Relaxed structures from a DFT study of CpH adsorbed on Ru(0001), with a full layer of H in fcc hollows

They can include metastable forms and reference structures, such as a clean host or a free molecule. Learned potentials proposed many of the starting structures, and made any amorphous part.

A slab (C5H22Ru64), relaxed in r2SCAN+rVV10 with the first 32 atoms held:
91
Lattice="10.788 0 0 -5.394 9.3427 0 0 0 28" pbc="T T F"
Ru 0 1.557 5
Ru 2.697 1.557 5
Ru 5.394 1.557 5
Ru 8.091 1.557 5
Ru -1.349 3.893 5
Ru 1.349 3.893 5
Ru 4.045 3.893 5
Ru 6.743 3.893 5
Ru -2.697 6.229 5
Ru 0 6.229 5
Ru 2.697 6.229 5
Ru 5.394 6.229 5
Ru -4.045 8.564 5
Ru -1.349 8.564 5
Ru 1.349 8.564 5
Ru 4.045 8.564 5
Ru 1.349 0.779 7.126
Ru 4.045 0.779 7.126
Ru 6.743 0.779 7.126
Ru 9.44 0.779 7.126
Ru 0 3.114 7.126
Ru 2.697 3.114 7.126
Ru 5.394 3.114 7.126
Ru 8.091 3.114 7.126
Ru -1.349 5.45 7.126
Ru 1.349 5.45 7.126
Ru 4.045 5.45 7.126
Ru 6.743 5.45 7.126
Ru -2.697 7.786 7.126
Ru 0 7.786 7.126
Ru 2.697 7.786 7.126
Ru 5.394 7.786 7.126
Ru 0.007 1.555 9.234
Ru 2.702 1.554 9.232
Ru 5.399 1.555 9.233
Ru 8.096 1.554 9.23
Ru -1.344 3.889 9.23
Ru 1.354 3.89 9.232
Ru 4.051 3.889 9.23
Ru 6.747 3.89 9.233
Ru -2.692 6.226 9.231
Ru 0.005 6.226 9.232
Ru 2.703 6.225 9.233
Ru 5.4 6.226 9.232
Ru -4.041 8.562 9.238
Ru -1.343 8.562 9.231
Ru 1.354 8.562 9.23
Ru 4.051 8.56 9.234
Ru 1.357 0.775 11.342
Ru 4.054 0.775 11.337
Ru 6.751 0.775 11.336
Ru 9.445 0.775 11.335
Ru 0.009 3.11 11.337
Ru 2.704 3.109 11.338
Ru 5.402 3.11 11.337
Ru 8.098 3.109 11.336
Ru -1.341 5.445 11.335
Ru 1.356 5.446 11.337
Ru 4.053 5.447 11.338
Ru 6.75 5.445 11.336
Ru -2.688 7.781 11.336
Ru 0.008 7.782 11.335
Ru 2.706 7.78 11.337
Ru 5.401 7.78 11.342
H 10.786 0.002 12.348
H -1.334 2.328 12.374
H 4.051 2.327 12.375
H 6.753 2.33 12.374
H 1.36 2.353 12.373
H -2.687 4.667 12.374
H 0.008 4.665 12.373
H 2.71 4.664 12.372
H 5.405 4.671 12.375
H -4.024 6.997 12.364
H -1.332 6.998 12.371
H 1.358 7.003 12.373
H 4.036 6.988 12.373
H -2.678 9.33 12.365
H 0.009 9.337 12.374
H 2.711 9.334 12.374
H -2.752 7.811 14.365
H -0.015 1.542 14.914
H 4.041 8.555 14.905
C 0.448 0.567 14.986
C 5.117 8.646 14.981
C 1.772 0.319 15.08
H 2.568 1.05 15.104
H 5.766 6.571 15.09
C 5.998 7.627 15.073
C -3.408 8.185 15.164
H -2.914 7.897 16.102

A slab (C5H22Ru64), relaxed in r2SCAN+rVV10 with the first 32 atoms held:
91
Lattice="10.788 0 0 -5.394 9.3427 0 0 0 28" pbc="T T F"
Ru 0 1.557 5
Ru 2.697 1.557 5
Ru 5.394 1.557 5
Ru 8.091 1.557 5
Ru -1.349 3.893 5
Ru 1.349 3.893 5
Ru 4.045 3.893 5
Ru 6.743 3.893 5
Ru -2.697 6.229 5
Ru 0 6.229 5
Ru 2.697 6.229 5
Ru 5.394 6.229 5
Ru -4.045 8.564 5
Ru -1.349 8.564 5
Ru 1.349 8.564 5
Ru 4.045 8.564 5
Ru 1.349 0.779 7.126
Ru 4.045 0.779 7.126
Ru 6.743 0.779 7.126
Ru 9.44 0.779 7.126
Ru 0 3.114 7.126
Ru 2.697 3.114 7.126
Ru 5.394 3.114 7.126
Ru 8.091 3.114 7.126
Ru -1.349 5.45 7.126
Ru 1.349 5.45 7.126
Ru 4.045 5.45 7.126
Ru 6.743 5.45 7.126
Ru -2.697 7.786 7.126
Ru 0 7.786 7.126
Ru 2.697 7.786 7.126
Ru 5.394 7.786 7.126
Ru 0.005 1.555 9.233
Ru 2.702 1.554 9.231
Ru 5.4 1.554 9.232
Ru 8.097 1.554 9.23
Ru -1.343 3.89 9.232
Ru 1.353 3.891 9.231
Ru 4.051 3.89 9.232
Ru 6.748 3.89 9.232
Ru -2.692 6.225 9.233
Ru 0.004 6.227 9.238
Ru 2.702 6.226 9.231
Ru 5.399 6.226 9.23
Ru -4.04 8.562 9.23
Ru -1.342 8.562 9.233
Ru 1.354 8.561 9.232
Ru 4.05 8.562 9.233
Ru 1.356 0.774 11.336
Ru 4.054 0.775 11.337
Ru 6.749 0.774 11.338
Ru 9.447 0.774 11.337
Ru 0.007 3.11 11.337
Ru 2.704 3.111 11.336
Ru 5.401 3.111 11.337
Ru 8.098 3.112 11.338
Ru -1.342 5.446 11.342
Ru 1.357 5.445 11.337
Ru 4.053 5.447 11.336
Ru 6.75 5.445 11.337
Ru -2.692 7.783 11.333
Ru 0.007 7.783 11.342
Ru 2.705 7.783 11.336
Ru 5.402 7.783 11.336
H -1.347 7.005 12.347
H 5.405 0.02 12.371
H -1.338 2.335 12.375
H 1.358 2.33 12.373
H 4.053 2.33 12.373
H 6.755 2.329 12.373
H 0.018 4.661 12.367
H 2.71 4.664 12.374
H 5.404 4.668 12.373
H 8.082 4.655 12.373
H -4.033 6.999 12.373
H 1.368 6.998 12.363
H 4.055 7.002 12.373
H -5.384 9.337 12.374
H -2.684 9.337 12.372
H 2.702 9.335 12.375
H 1.143 5.648 14.367
H -2.856 6.37 14.928
H -1.538 8.71 14.889
C -1.781 6.472 14.993
C -1.066 7.74 14.971
H -1.112 4.403 15.126
C -0.89 5.461 15.091
C 0.261 7.505 15.054
H 1.051 8.243 15.06
C 0.488 6.032 15.162
H 0.989 5.767 16.102

A slab (C5H22Ru64), relaxed in r2SCAN+rVV10 with the first 32 atoms held:
91
Lattice="10.788 0 0 -5.394 9.3427 0 0 0 28" pbc="T T F"
Ru 0 1.557 5
Ru 2.697 1.557 5
Ru 5.394 1.557 5
Ru 8.091 1.557 5
Ru -1.349 3.893 5
Ru 1.349 3.893 5
Ru 4.045 3.893 5
Ru 6.743 3.893 5
Ru -2.697 6.229 5
Ru 0 6.229 5
Ru 2.697 6.229 5
Ru 5.394 6.229 5
Ru -4.045 8.564 5
Ru -1.349 8.564 5
Ru 1.349 8.564 5
Ru 4.045 8.564 5
Ru 1.349 0.779 7.126
Ru 4.045 0.779 7.126
Ru 6.743 0.779 7.126
Ru 9.44 0.779 7.126
Ru 0 3.114 7.126
Ru 2.697 3.114 7.126
Ru 5.394 3.114 7.126
Ru 8.091 3.114 7.126
Ru -1.349 5.45 7.126
Ru 1.349 5.45 7.126
Ru 4.045 5.45 7.126
Ru 6.743 5.45 7.126
Ru -2.697 7.786 7.126
Ru 0 7.786 7.126
Ru 2.697 7.786 7.126
Ru 5.394 7.786 7.126
Ru 0.006 1.554 9.23
Ru 2.703 1.555 9.232
Ru 5.398 1.554 9.232
Ru 8.096 1.554 9.231
Ru -1.343 3.89 9.232
Ru 1.354 3.89 9.231
Ru 4.051 3.89 9.23
Ru 6.747 3.89 9.231
Ru -2.692 6.226 9.232
Ru 0.005 6.227 9.232
Ru 2.702 6.227 9.235
Ru 5.4 6.228 9.235
Ru -4.04 8.562 9.232
Ru -1.344 8.562 9.23
Ru 1.353 8.562 9.232
Ru 4.05 8.56 9.237
Ru 1.356 0.775 11.337
Ru 4.053 0.775 11.337
Ru 6.75 0.774 11.337
Ru 9.447 0.778 11.335
Ru 0.008 3.11 11.337
Ru 2.704 3.11 11.337
Ru 5.402 3.11 11.336
Ru 8.098 3.11 11.336
Ru -1.341 5.446 11.336
Ru 1.354 5.446 11.337
Ru 4.052 5.446 11.335
Ru 6.752 5.448 11.336
Ru -2.689 7.782 11.337
Ru 0.008 7.781 11.338
Ru 2.705 7.78 11.341
Ru 5.401 7.78 11.343
H 0.012 0.013 12.36
H 8.103 0.015 12.361
H -1.338 2.331 12.375
H 1.36 2.329 12.375
H 4.056 2.331 12.374
H 6.751 2.329 12.374
H -2.687 4.666 12.373
H 0.011 4.665 12.374
H 2.703 4.668 12.373
H 5.41 4.665 12.367
H -4.02 6.994 12.372
H -1.338 7.004 12.373
H 1.334 6.994 12.368
H 4.057 6.994 12.36
H -2.693 9.335 12.375
H 0.015 9.335 12.376
H 4.343 5.537 14.368
H 10.328 0.215 14.931
H 2.295 9.05 14.911
C 3.067 8.294 14.983
C 4.497 8.569 14.995
H 1.919 6.446 15.086
C 2.87 6.961 15.073
H 6.248 7.281 15.121
C 5.174 7.404 15.089
C 4.195 6.278 15.167
H 4.297 5.716 16.105

A slab (C5H22Ru64), relaxed in r2SCAN+rVV10 with the first 32 atoms held:
91
Lattice="10.788 0 0 -5.394 9.3427 0 0 0 28" pbc="T T F"
Ru 0 1.557 5
Ru 2.697 1.557 5
Ru 5.394 1.557 5
Ru 8.091 1.557 5
Ru -1.349 3.893 5
Ru 1.349 3.893 5
Ru 4.045 3.893 5
Ru 6.743 3.893 5
Ru -2.697 6.229 5
Ru 0 6.229 5
Ru 2.697 6.229 5
Ru 5.394 6.229 5
Ru -4.045 8.564 5
Ru -1.349 8.564 5
Ru 1.349 8.564 5
Ru 4.045 8.564 5
Ru 1.349 0.779 7.126
Ru 4.045 0.779 7.126
Ru 6.743 0.779 7.126
Ru 9.44 0.779 7.126
Ru 0 3.114 7.126
Ru 2.697 3.114 7.126
Ru 5.394 3.114 7.126
Ru 8.091 3.114 7.126
Ru -1.349 5.45 7.126
Ru 1.349 5.45 7.126
Ru 4.045 5.45 7.126
Ru 6.743 5.45 7.126
Ru -2.697 7.786 7.126
Ru 0 7.786 7.126
Ru 2.697 7.786 7.126
Ru 5.394 7.786 7.126
Ru 0.005 1.554 9.231
Ru 2.702 1.554 9.232
Ru 5.398 1.554 9.232
Ru 8.095 1.554 9.231
Ru -1.343 3.89 9.232
Ru 1.354 3.89 9.231
Ru 4.05 3.89 9.23
Ru 6.747 3.89 9.231
Ru -2.692 6.226 9.232
Ru 0.005 6.226 9.232
Ru 2.701 6.227 9.235
Ru 5.399 6.227 9.235
Ru -4.041 8.562 9.233
Ru -1.343 8.562 9.23
Ru 1.354 8.562 9.232
Ru 4.051 8.56 9.238
Ru 1.356 0.775 11.337
Ru 4.053 0.775 11.337
Ru 6.751 0.774 11.337
Ru 9.447 0.778 11.336
Ru 0.008 3.11 11.336
Ru 2.704 3.109 11.336
Ru 5.402 3.11 11.337
Ru 8.098 3.11 11.336
Ru -1.341 5.445 11.337
Ru 1.354 5.446 11.337
Ru 4.053 5.445 11.335
Ru 6.751 5.447 11.337
Ru -2.689 7.781 11.337
Ru 0.008 7.782 11.338
Ru 2.706 7.78 11.343
Ru 5.402 7.78 11.341
H 0.007 0.014 12.361
H 8.099 0.013 12.362
H -1.339 2.331 12.375
H 1.361 2.328 12.375
H 4.056 2.331 12.374
H 6.751 2.329 12.373
H -2.687 4.665 12.374
H 0.01 4.666 12.374
H 2.7 4.665 12.367
H 5.408 4.666 12.371
H -4.013 6.995 12.369
H -1.339 7.004 12.373
H 1.342 6.993 12.37
H 4.053 6.992 12.36
H -2.693 9.334 12.375
H 0.015 9.335 12.376
H 3.835 5.501 14.345
H -5.044 9.081 14.93
H 8.482 0.143 14.955
C 5.002 8.296 14.993
C 3.563 8.515 15.008
H 6.22 6.492 15.077
C 5.251 6.97 15.068
H 1.864 7.158 15.12
C 2.931 7.324 15.089
C 3.953 6.236 15.154
H 3.874 5.658 16.084

A slab (C5H22Ru64), relaxed in r2SCAN+rVV10 with the first 32 atoms held:
91
Lattice="10.788 0 0 -5.394 9.3427 0 0 0 28" pbc="T T F"
Ru 0 1.557 5
Ru 2.697 1.557 5
Ru 5.394 1.557 5
Ru 8.091 1.557 5
Ru -1.349 3.893 5
Ru 1.349 3.893 5
Ru 4.045 3.893 5
Ru 6.743 3.893 5
Ru -2.697 6.229 5
Ru 0 6.229 5
Ru 2.697 6.229 5
Ru 5.394 6.229 5
Ru -4.045 8.564 5
Ru -1.349 8.564 5
Ru 1.349 8.564 5
Ru 4.045 8.564 5
Ru 1.349 0.779 7.126
Ru 4.045 0.779 7.126
Ru 6.743 0.779 7.126
Ru 9.44 0.779 7.126
Ru 0 3.114 7.126
Ru 2.697 3.114 7.126
Ru 5.394 3.114 7.126
Ru 8.091 3.114 7.126
Ru -1.349 5.45 7.126
Ru 1.349 5.45 7.126
Ru 4.045 5.45 7.126
Ru 6.743 5.45 7.126
Ru -2.697 7.786 7.126
Ru 0 7.786 7.126
Ru 2.697 7.786 7.126
Ru 5.394 7.786 7.126
Ru 0.016 1.545 9.235
Ru 2.687 1.546 9.242
Ru 5.4 1.555 9.232
Ru 8.094 1.555 9.229
Ru 1.355 3.885 9.235
Ru 6.75 3.897 9.212
Ru -2.692 6.227 9.225
Ru 0.002 6.229 9.227
Ru 2.704 6.227 9.23
Ru 5.395 6.226 9.234
Ru -4.043 8.572 9.236
Ru -1.345 8.563 9.227
Ru 1.352 8.559 9.23
Ru 4.058 8.564 9.222
Ru -1.339 3.89 9.252
Ru 4.041 3.89 9.252
Ru 4.068 0.769 11.311
Ru 6.749 0.782 11.335
Ru 9.436 0.768 11.322
Ru 0.019 3.11 11.316
Ru 2.694 3.12 11.326
Ru 5.41 3.117 11.324
Ru 8.086 3.124 11.328
Ru 1.36 5.431 11.334
Ru 6.749 5.444 11.328
Ru -1.355 5.465 11.338
Ru 4.06 5.468 11.345
Ru -2.684 7.769 11.327
Ru 0.006 7.788 11.336
Ru 2.705 7.781 11.333
Ru 5.392 7.776 11.334
Ru 1.362 0.875 11.509
H 4.117 2.35 12.307
H 9.354 2.286 12.32
H 0.01 4.72 12.345
H -2.688 9.291 12.316
H 5.354 9.332 12.327
H 6.75 2.329 12.376
H -2.676 4.658 12.382
H 2.693 4.689 12.37
H 5.396 4.662 12.373
H -4.038 7.029 12.369
H -1.337 7.016 12.386
H 1.358 7.003 12.358
H 4.053 7.015 12.39
H 0.022 9.332 12.373
H 2.702 9.34 12.365
H -0.142 2.941 13.593
C 1.418 1.357 13.772
H 1.101 0.351 14.045
H 3.607 1.044 14.168
C 2.753 1.701 14.276
C 0.516 2.467 14.334
H 1.415 4.481 14.424
C 2.79 2.89 14.903
C 1.442 3.526 14.965
H -0.176 2.04 15.066
H 3.68 3.334 15.333
H 1.154 3.757 15.996

A slab (C5H22Ru64), relaxed in rev-vdW-DF2 with the first 32 atoms held:
91
Lattice="10.8452 0 0 -5.4226 9.3922 0 0 0 28.1484" pbc="T T F"
Ru 0 1.565 5.027
Ru 2.711 1.565 5.027
Ru 5.423 1.565 5.027
Ru 8.134 1.565 5.027
Ru -1.356 3.914 5.027
Ru 1.356 3.914 5.027
Ru 4.066 3.914 5.027
Ru 6.779 3.914 5.027
Ru -2.711 6.262 5.027
Ru 0 6.262 5.027
Ru 2.711 6.262 5.027
Ru 5.423 6.262 5.027
Ru -4.066 8.609 5.027
Ru -1.356 8.609 5.027
Ru 1.356 8.609 5.027
Ru 4.066 8.609 5.027
Ru 1.356 0.783 7.164
Ru 4.066 0.783 7.164
Ru 6.779 0.783 7.164
Ru 9.49 0.783 7.164
Ru 0 3.131 7.164
Ru 2.711 3.131 7.164
Ru 5.423 3.131 7.164
Ru 8.134 3.131 7.164
Ru -1.356 5.479 7.164
Ru 1.356 5.479 7.164
Ru 4.066 5.479 7.164
Ru 6.779 5.479 7.164
Ru -2.711 7.827 7.164
Ru 0 7.827 7.164
Ru 2.711 7.827 7.164
Ru 5.423 7.827 7.164
Ru 0.006 1.563 9.281
Ru 2.717 1.562 9.28
Ru 5.428 1.563 9.281
Ru 8.139 1.563 9.279
Ru -1.351 3.91 9.279
Ru 1.361 3.91 9.281
Ru 4.073 3.91 9.279
Ru 6.783 3.911 9.281
Ru -2.707 6.259 9.279
Ru 0.005 6.259 9.28
Ru 2.717 6.258 9.281
Ru 5.428 6.259 9.28
Ru -4.063 8.607 9.285
Ru -1.351 8.607 9.279
Ru 1.361 8.607 9.279
Ru 4.072 8.606 9.281
Ru 1.362 0.78 11.4
Ru 4.075 0.779 11.395
Ru 6.786 0.779 11.395
Ru 9.495 0.78 11.393
Ru 0.008 3.127 11.396
Ru 2.717 3.127 11.396
Ru 5.43 3.127 11.396
Ru 8.141 3.126 11.395
Ru -1.349 5.475 11.395
Ru 1.362 5.475 11.396
Ru 4.074 5.476 11.396
Ru 6.785 5.474 11.395
Ru -2.704 7.823 11.395
Ru 0.007 7.824 11.395
Ru 2.719 7.822 11.396
Ru 5.429 7.823 11.4
H 0 0 12.421
H -1.342 2.341 12.441
H 4.072 2.34 12.442
H 6.788 2.343 12.442
H 1.366 2.362 12.44
H -2.703 4.692 12.441
H 0.008 4.691 12.44
H 2.723 4.69 12.44
H 5.432 4.696 12.442
H -4.05 7.037 12.434
H -1.343 7.037 12.44
H 1.365 7.041 12.44
H 4.061 7.029 12.44
H -2.696 9.383 12.434
H 0.008 9.387 12.442
H 2.725 9.385 12.441
H -2.801 7.911 14.46
H -0.061 1.596 15.014
H 4.03 8.641 15.022
C 0.411 0.616 15.089
C 5.113 8.739 15.094
C 1.743 0.374 15.18
H 2.541 1.115 15.197
H 5.776 6.655 15.211
C 6.003 7.719 15.187
C -3.457 8.287 15.268
H -2.951 8.003 16.21

A slab (C5H22Ru64), relaxed in vdW-DF2 with the first 32 atoms held:
91
Lattice="11.1785 0 0 -5.5893 9.6809 0 0 0 29.0136" pbc="T T F"
Ru 0 1.613 5.181
Ru 2.795 1.613 5.181
Ru 5.589 1.613 5.181
Ru 8.384 1.613 5.181
Ru -1.398 4.034 5.181
Ru 1.398 4.034 5.181
Ru 4.191 4.034 5.181
Ru 6.987 4.034 5.181
Ru -2.795 6.455 5.181
Ru 0 6.455 5.181
Ru 2.795 6.455 5.181
Ru 5.589 6.455 5.181
Ru -4.191 8.874 5.181
Ru -1.398 8.874 5.181
Ru 1.398 8.874 5.181
Ru 4.191 8.874 5.181
Ru 1.398 0.807 7.384
Ru 4.191 0.807 7.384
Ru 6.987 0.807 7.384
Ru 9.782 0.807 7.384
Ru 0 3.227 7.384
Ru 2.795 3.227 7.384
Ru 5.589 3.227 7.384
Ru 8.384 3.227 7.384
Ru -1.398 5.647 7.384
Ru 1.398 5.647 7.384
Ru 4.191 5.647 7.384
Ru 6.987 5.647 7.384
Ru -2.795 8.068 7.384
Ru 0 8.068 7.384
Ru 2.795 8.068 7.384
Ru 5.589 8.068 7.384
Ru 0.007 1.611 9.567
Ru 2.801 1.61 9.566
Ru 5.595 1.611 9.567
Ru 8.389 1.611 9.564
Ru -1.392 4.03 9.565
Ru 1.403 4.03 9.566
Ru 4.198 4.03 9.564
Ru 6.992 4.031 9.567
Ru -2.789 6.451 9.565
Ru 0.006 6.451 9.566
Ru 2.801 6.451 9.566
Ru 5.595 6.45 9.565
Ru -4.187 8.871 9.569
Ru -1.392 8.872 9.565
Ru 1.403 8.872 9.565
Ru 4.197 8.87 9.566
Ru 1.404 0.804 11.748
Ru 4.198 0.804 11.747
Ru 6.994 0.803 11.747
Ru 9.785 0.805 11.743
Ru 0.007 3.223 11.747
Ru 2.8 3.223 11.748
Ru 5.595 3.224 11.747
Ru 8.391 3.222 11.747
Ru -1.391 5.644 11.746
Ru 1.403 5.644 11.746
Ru 4.198 5.644 11.748
Ru 6.992 5.643 11.746
Ru -2.787 8.063 11.746
Ru 0.006 8.064 11.746
Ru 2.801 8.063 11.747
Ru 5.595 8.063 11.748
H 0 0.001 12.747
H -1.388 2.415 12.771
H 1.404 2.431 12.769
H 4.195 2.414 12.772
H 6.993 2.417 12.77
H -2.789 4.837 12.769
H 0.005 4.836 12.77
H 2.803 4.836 12.769
H 5.596 4.841 12.772
H 4.186 7.25 12.768
H -4.179 7.256 12.763
H -1.391 7.257 12.771
H 1.404 7.259 12.769
H -2.784 9.672 12.765
H 0.006 9.678 12.77
H 2.804 9.675 12.771
H -3.097 8.149 15.01
H 4.099 9.027 15.539
C 0.361 0.647 15.634
H -0.073 1.635 15.56
C 5.176 9.078 15.622
C 1.681 0.357 15.738
H 5.756 6.977 15.733
C 6.023 8.023 15.719
H 2.499 1.062 15.768
C -3.734 8.536 15.816
H -3.253 8.229 16.753
